Relaxed crystal structures

CoNi3Pt2 (C2/m), relaxed in r2SCAN:
{"group": "I2/m", "cell": {"a": 4.431, "b": 2.649, "c": 12.773, "beta": 90.72}, "sites": [["Co", "2a", 0, 0, 0], ["Ni", "2c", 0.5, 0.5, 0], ["Ni", "4i", 0.337, 0, 0.1623], ["Pt", "4i", 0.8412, 0.5, 0.1609]]}

Ni2Pt (C2/m), relaxed in r2SCAN:
{"group": "I2/m", "cell": {"a": 4.435, "b": 2.66, "c": 12.717, "beta": 89.84}, "sites": [["Ni", "2a", 0, 0, 0], ["Ni", "2c", 0.5, 0.5, 0], ["Ni", "4i", 0.3384, 0, 0.1634], ["Pt", "4i", 0.8427, 0.5, 0.1608]]}

Ni3RhPt2 (C2/m), relaxed in r2SCAN:
{"group": "I2/m", "cell": {"a": 4.501, "b": 2.672, "c": 13.062, "beta": 91.23}, "sites": [["Rh", "2a", 0, 0, 0], ["Ni", "2c", 0.5, 0.5, 0], ["Ni", "4i", 0.3373, 0, 0.1644], ["Pt", "4i", 0.8391, 0.5, 0.1651]]}

Ni3RuPt2 (C2/m), relaxed in r2SCAN:
{"group": "I2/m", "cell": {"a": 4.493, "b": 2.662, "c": 13.073, "beta": 91.74}, "sites": [["Ru", "2a", 0, 0, 0], ["Ni", "2c", 0.5, 0.5, 0], ["Ni", "4i", 0.3373, 0, 0.1646], ["Pt", "4i", 0.8384, 0.5, 0.164]]}

Ni3IrPt2 (C2/m), relaxed in r2SCAN:
{"group": "I2/m", "cell": {"a": 4.505, "b": 2.672, "c": 13.116, "beta": 91.39}, "sites": [["Ir", "2a", 0, 0, 0], ["Ni", "2c", 0.5, 0.5, 0], ["Ni", "4i", 0.3374, 0, 0.165], ["Pt", "4i", 0.8389, 0.5, 0.1653]]}

Ni3RhPt2 (P4/mmm), relaxed in r2SCAN:
{"group": "P4/mmm", "cell": {"a": 2.682, "c": 10.769}, "sites": [["Rh", "1a", 0, 0, 0], ["Ni", "2h", 0.5, 0.5, 0.1625], ["Pt", "2g", 0, 0, 0.3331], ["Ni", "1d", 0.5, 0.5, 0.5]]}

Ni3RhPt2 (P2/m), relaxed in r2SCAN:
{"group": "P2/m", "cell": {"a": 4.478, "b": 2.681, "c": 6.472, "beta": 89.19}, "sites": [["Rh", "1a", 0, 0, 0], ["Ni", "1e", 0.5, 0.5, 0], ["Ni", "2m", 0.3219, 0, 0.3237], ["Pt", "2n", 0.8106, 0.5, 0.3354]]}

Ni3RhPt2 (Cmmm), relaxed in r2SCAN:
{"group": "Cmmm", "cell": {"a": 3.8, "b": 11.416, "c": 3.566}, "sites": [["Ni", "2a", 0, 0, 0], ["Ni", "4i", 0, 0.3344, 0], ["Rh", "2c", 0.5, 0, 0.5], ["Pt", "4j", 0, 0.1645, 0.5]]}
